Relaxed crystal structures

BaLaMgNbO6 (R3), relaxed in r2SCAN:
{"group": "R3", "cell": {"a": 5.71, "c": 13.993}, "sites": [["Ba", "3a", 0, 0, 0.25], ["La", "3a", 0, 0, 0.7576], ["Mg", "3a", 0, 0, -0.0004], ["Nb", "3a", 0, 0, 0.4997], ["O", "9b", 0.5322, 0.9964, 0.2428], ["O", "9b", 0.4321, 0.0109, 0.7483]]}

Ca2AlNbO6 (P21/c), relaxed in r2SCAN:
{"group": "P2_1/n", "cell": {"a": 5.36, "b": 5.425, "c": 7.609, "beta": 89.87}, "sites": [["Ca", "4e", 0.9923, 0.0369, 0.249], ["Al", "2c", 0, 0.5, 0], ["Nb", "2b", 0.5, 0, 0], ["O", "4e", 0.0723, 0.4836, 0.245], ["O", "4e", 0.7171, 0.2915, 0.038], ["O", "4e", 0.7072, 0.2829, 0.4625]]}

Ba2AlNbO6 (P-3m1), relaxed in r2SCAN:
{"group": "P-3m1", "cell": {"a": 5.718, "c": 13.91}, "sites": [["Ba", "2c", 0, 0, 0.2503], ["Ba", "2d", "1/3", "2/3", 0.0975], ["Ba", "2d", "1/3", "2/3", 0.4011], ["Al", "1a", 0, 0, 0], ["Nb", "1b", 0, 0, 0.5], ["Nb", "2d", "1/3", "2/3", 0.846], ["Al", "2d", "1/3", "2/3", 0.6517], ["O", "6i", 0.5175, 0.4825, 0.2516], ["O", "6i", 0.8371, 0.1629, 0.0793], ["O", "6i", 0.8321, 0.1679, 0.4185]]}

Ba2AlNbO6 (P63mc), relaxed in r2SCAN:
{"group": "P6_3mc", "cell": {"a": 5.75, "c": 9.446}, "sites": [["Ba", "2a", 0, 0, 0], ["Ba", "2b", "1/3", "2/3", 0.2266], ["Al", "2b", "1/3", "2/3", 0.5791], ["Nb", "2b", "1/3", "2/3", 0.8593], ["O", "6c", 0.5037, 0.4963, -0.0265], ["O", "6c", 0.185, 0.815, 0.7188]]}

Ba2AlNbO6 (P63mc), relaxed in r2SCAN:
{"group": "P6_3mc", "cell": {"a": 5.692, "c": 18.562}, "sites": [["Ba", "2a", 0, 0, 0], ["Ba", "2b", "1/3", "2/3", 0.1343], ["Ba", "2b", "1/3", "2/3", 0.3664], ["Ba", "2b", "1/3", "2/3", 0.7477], ["Al", "2a", 0, 0, 0.1753], ["Nb", "2a", 0, 0, 0.3197], ["Nb", "2b", "1/3", "2/3", 0.5575], ["Al", "2b", "1/3", "2/3", 0.9387], ["O", "6c", 0.499, 0.501, 0.9976], ["O", "6c", 0.8347, 0.1653, 0.1215], ["O", "6c", 0.1498, 0.8502, 0.2471], ["O", "6c", 0.8294, 0.1706, 0.3769]]}

Ba2AlNbO6 (R-3m), relaxed in r2SCAN:
{"group": "R-3m", "cell": {"a": 5.757, "c": 28.102}, "sites": [["Ba", "6c", 0, 0, 0.1323], ["Ba", "6c", 0, 0, 0.2822], ["Al", "3a", 0, 0, 0], ["Al", "3b", 0, 0, 0.5], ["Nb", "6c", 0, 0, 0.4064], ["O", "18h", 0.4819, 0.5181, 0.1235], ["O", "18h", 0.5036, 0.4964, 0.2946]]}
